Relaxed crystal structures

PdAlO2 (R-3m), relaxed in r2SCAN:
{"group": "R-3m", "cell": {"a": 2.83, "c": 17.925}, "sites": [["Pd", "3a", 0, 0, 0], ["Al", "3b", 0, 0, 0.5], ["O", "6c", 0, 0, 0.1131]]}

CuPdAl2O4 (R-3m), relaxed in r2SCAN:
{"group": "R-3m", "cell": {"a": 2.837, "c": 34.875}, "sites": [["Pd", "3a", 0, 0, 0], ["Cu", "3b", 0, 0, 0.5], ["Al", "6c", 0, 0, 0.2478], ["O", "6c", 0, 0, 0.0582], ["O", "6c", 0, 0, 0.4467]]}

PdAl3O6H2 (P-3m1), relaxed in r2SCAN:
{"group": "P-3m1", "cell": {"a": 2.842, "c": 14.64}, "sites": [["Pd", "1a", 0, 0, 0], ["O", "2c", 0, 0, 0.1385], ["Al", "2d", "2/3", "1/3", 0.2036], ["O", "2d", "1/3", "2/3", 0.2697], ["H", "2d", "1/3", "2/3", 0.352], ["O", "2d", "1/3", "2/3", 0.4342], ["Al", "1b", 0, 0, 0.5]]}

PtAl3O6H2 (P-3m1), relaxed in r2SCAN:
{"group": "P-3m1", "cell": {"a": 2.84, "c": 14.665}, "sites": [["Pt", "1a", 0, 0, 0], ["O", "2c", 0, 0, 0.1392], ["Al", "2d", "2/3", "1/3", 0.204], ["O", "2d", "1/3", "2/3", 0.2701], ["H", "2d", "1/3", "2/3", 0.3522], ["O", "2d", "1/3", "2/3", 0.4343], ["Al", "1b", 0, 0, 0.5]]}

MnAl3N4 (P-43m), relaxed in r2SCAN:
{"group": "P-43m", "cell": {"a": 4.416}, "sites": [["Mn", "1a", 0, 0, 0], ["Al", "3c", 0, 0.5, 0.5], ["N", "4e", 0.2576, 0.2576, 0.2576]]}

AgPdAl2O4 (R-3m), relaxed in r2SCAN:
{"group": "R-3m", "cell": {"a": 2.854, "c": 36.323}, "sites": [["Pd", "3a", 0, 0, 0], ["Ag", "3b", 0, 0, 0.5], ["Al", "6c", 0, 0, 0.2513], ["O", "6c", 0, 0, 0.0558], ["O", "6c", 0, 0, 0.4419]]}

AgPd2Al5O10H2 (R-3m), relaxed in r2SCAN:
{"group": "R-3m", "cell": {"a": 2.847, "c": 80.242}, "sites": [["Ag", "3a", 0, 0, 0], ["Pd", "6c", 0, 0, 0.4088], ["Al", "6c", 0, 0, 0.295], ["Al", "6c", 0, 0, 0.1126], ["Al", "3b", 0, 0, 0.5], ["O", "6c", 0, 0, 0.0263], ["O", "6c", 0, 0, 0.3836], ["O", "6c", 0, 0, 0.4341], ["O", "6c", 0, 0, 0.2087], ["O", "6c", 0, 0, 0.1787], ["H", "6c", 0, 0, 0.1937]]}

Cu4Al7TiS16 (R-3m), relaxed in r2SCAN:
{"group": "R-3m", "cell": {"a": 7.017, "c": 34.35}, "sites": [["Ti", "3a", 0, 0, 0], ["Al", "3b", 0, 0, 0.5], ["Al", "18h", 0.1678, 0.8322, 0.0839], ["Cu", "6c", 0, 0, 0.1869], ["Cu", "6c", 0, 0, 0.3132], ["S", "6c", 0, 0, 0.1205], ["S", "6c", 0, 0, 0.3789], ["S", "18h", 0.8414, 0.1586, 0.043], ["S", "18h", 0.8429, 0.1571, 0.5427]]}

Cu5Al9TiS20 (R-3m), relaxed in r2SCAN:
{"group": "R-3m", "cell": {"a": 7.013, "c": 85.852}, "sites": [["Ti", "6c", 0, 0, 0.4], ["Cu", "6c", 0, 0, 0.3252], ["Cu", "6c", 0, 0, 0.2746], ["Cu", "6c", 0, 0, 0.0748], ["Cu", "6c", 0, 0, 0.1252], ["Cu", "6c", 0, 0, 0.475], ["Al", "3a", 0, 0, 0], ["Al", "18h", 0.1656, 0.8344, 0.0331], ["Al", "18h", 0.5009, 0.4991, 0.1003], ["Al", "6c", 0, 0, 0.1999], ["Al", "9d", 0.5, 0, 0.5], ["S", "6c", 0, 0, 0.3518], ["S", "6c", 0, 0, 0.0485], ["S", "6c", 0, 0, 0.2484], ["S", "6c", 0, 0, 0.4483], ["S", "6c", 0, 0, 0.1515], ["S", "18h", 0.8429, 0.1571, 0.0171], ["S", "18h", 0.4919, 0.5081, 0.0495], ["S", "18h", 0.1748, 0.8252, 0.0839], ["S", "18h", 0.8237, 0.1763, 0.1163], ["S", "18h", 0.5096, 0.4904, 0.1505]]}

Cu5Al9TiS20 (C2/m), relaxed in r2SCAN:
{"group": "C2/m", "cell": {"a": 12.151, "b": 6.99, "c": 28.977, "beta": 98.19}, "sites": [["Ti", "4f", 0.25, 0.25, 0.5], ["Al", "2a", 0, 0, 0], ["Al", "2c", 0, 0, 0.5], ["Al", "4i", 0.4005, 0, 0.1994], ["Al", "4i", 0.1987, 0, 0.6016], ["Al", "4i", 0.2003, 0, 0.0997], ["Al", "4i", 0.6005, 0, 0.2992], ["Al", "8j", 0.9503, 0.25, 0.0997], ["Al", "8j", 0.8506, 0.7501, 0.299], ["Cu", "4i", 0.3248, 0, 0.9751], ["Cu", "4i", 0.2747, 0, 0.8255], ["Cu", "4i", 0.0756, 0, 0.2245], ["Cu", "4i", 0.1249, 0, 0.3721], ["Cu", "4i", 0.4724, 0, 0.4227], ["S", "4i", 0.3513, 0, 0.0541], ["S", "4i", 0.0491, 0, 0.1452], ["S", "4i", 0.2483, 0, 0.7462], ["S", "4i", 0.4491, 0, 0.3445], ["S", "4i", 0.1516, 0, 0.4523], ["S", "4i", 0.8604, 0, 0.0512], ["S", "4i", 0.5401, 0, 0.1481], ["S", "4i", 0.2608, 0, 0.2507], ["S", "4i", 0.9402, 0, 0.3479], ["S", "4i", 0.6566, 0, 0.4508], ["S", "8j", 0.5956, 0.2642, 0.0513], ["S", "8j", 0.8048, 0.7358, 0.148], ["S", "8j", 0.9961, 0.2644, 0.2508], ["S", "8j", 0.7056, 0.2344, 0.3482], ["S", "8j", 0.897, 0.766, 0.4512]]}

Cu5Al9TiS20 (Cm), relaxed in r2SCAN:
{"group": "Cm", "cell": {"a": 12.134, "b": 7.013, "c": 28.947, "beta": 98.21}, "sites": [["Ti", "2a", 1.0049, 0, 0.999], ["Ti", "2a", 0.1986, 0, 0.1001], ["Al", "4b", 0.2495, 0.25, 0.5], ["Al", "2a", -0.0005, 0, 0.5], ["Al", "2a", 0.3982, 0, 0.2009], ["Al", "2a", 0.6008, 0, 0.7992], ["Al", "2a", 0.2, 0, 0.5999], ["Al", "2a", 0.7991, 0, 0.4003], ["Al", "2a", 0.8003, 0, 0.8988], ["Al", "2a", 0.5984, 0, 0.3006], ["Al", "2a", 0.4007, 0, 0.6996], ["Al", "4b", 0.948, 0.251, 0.1008], ["Al", "4b", 0.0515, 0.2518, 0.8987], ["Al", "4b", 0.8485, 0.75, 0.3005], ["Al", "4b", 0.1504, 0.7497, 0.6996], ["Cu", "2a", 0.328, 0, 0.9746], ["Cu", "2a", 0.6792, 0, 0.023], ["Cu", "2a", 0.2756, 0, 0.824], ["Cu", "2a", 0.7208, 0, 0.1766], ["Cu", "2a", 0.0733, 0, 0.2267], ["Cu", "2a", 0.9261, 0, 0.7748], ["Cu", "2a", 0.1239, 0, 0.3752], ["Cu", "2a", 0.8751, 0, 0.6248], ["Cu", "2a", 0.4741, 0, 0.4252], ["Cu", "2a", 0.525, 0, 0.5748], ["S", "2a", 0.3525, 0, 0.0538], ["S", "2a", 0.6501, 0, 0.9446], ["S", "2a", 0.0466, 0, 0.1461], ["S", "2a", 0.9531, 0, 0.8548], ["S", "2a", 0.2492, 0, 0.7449], ["S", "2a", 0.7496, 0, 0.2552], ["S", "2a", 0.4471, 0, 0.3459], ["S", "2a", 0.5518, 0, 0.654], ["S", "2a", 0.1507, 0, 0.4546], ["S", "2a", 0.8482, 0, 0.5456], ["S", "2a", 0.8624, 0, 0.0521], ["S", "2a", 0.144, 0, 0.9479], ["S", "2a", 0.5358, 0, 0.1483], ["S", "2a", 0.4611, 0, 0.8508], ["S", "2a", 0.2587, 0, 0.2515], ["S", "2a", 0.7407, 0, 0.7481], ["S", "2a", 0.9385, 0, 0.349], ["S", "2a", 0.0605, 0, 0.6511], ["S", "2a", 0.6595, 0, 0.4517], ["S", "2a", 0.3395, 0, 0.5485], ["S", "4b", 0.5975, 0.2577, 0.0511], ["S", "4b", 0.4059, 0.2633, 0.9483], ["S", "4b", 0.8017, 0.7386, 0.149], ["S", "4b", 0.1968, 0.7353, 0.8508], ["S", "4b", 0.9935, 0.2651, 0.2517], ["S", "4b", 0.005, 0.2645, 0.7481], ["S", "4b", 0.7031, 0.2354, 0.349], ["S", "4b", 0.2959, 0.2354, 0.6511], ["S", "4b", 0.8949, 0.7646, 0.4517], ["S", "4b", 0.1041, 0.7647, 0.5485]]}

AgPd2Al5O10H2 (P2/m), relaxed in r2SCAN:
{"group": "P2/m", "cell": {"a": 4.944, "b": 2.843, "c": 26.992, "beta": 93.68}, "sites": [["Pd", "1a", 0, 0, 0], ["Pd", "1e", 0.5, 0.5, 0], ["Pd", "2m", 0.4117, 0, 0.223], ["Ag", "2n", 0.9112, 0.5, 0.2239], ["Al", "2m", 0.7055, 0, 0.1107], ["Al", "2n", 0.2051, 0.5, 0.111], ["Al", "2m", 0.1214, 0, 0.3368], ["Al", "2n", 0.6113, 0.5, 0.3351], ["Al", "1g", 0.5, 0, 0.5], ["Al", "1f", 0, 0.5, 0.5], ["O", "2m", 0.0274, 0, 0.075], ["O", "2n", 0.5247, 0.5, 0.0751], ["O", "2m", 0.3846, 0, 0.1467], ["O", "2n", 0.8841, 0.5, 0.1454], ["O", "2m", 0.4393, 0, 0.299], ["O", "2n", 0.9349, 0.5, 0.302], ["O", "2m", 0.7926, 0, 0.3726], ["O", "2n", 0.2991, 0.5, 0.3709], ["O", "2m", 0.8163, 0, 0.4656], ["O", "2n", 0.325, 0.5, 0.4631], ["H", "2m", 0.7997, 0, 0.4116], ["H", "2n", 0.3172, 0.5, 0.4241]]}
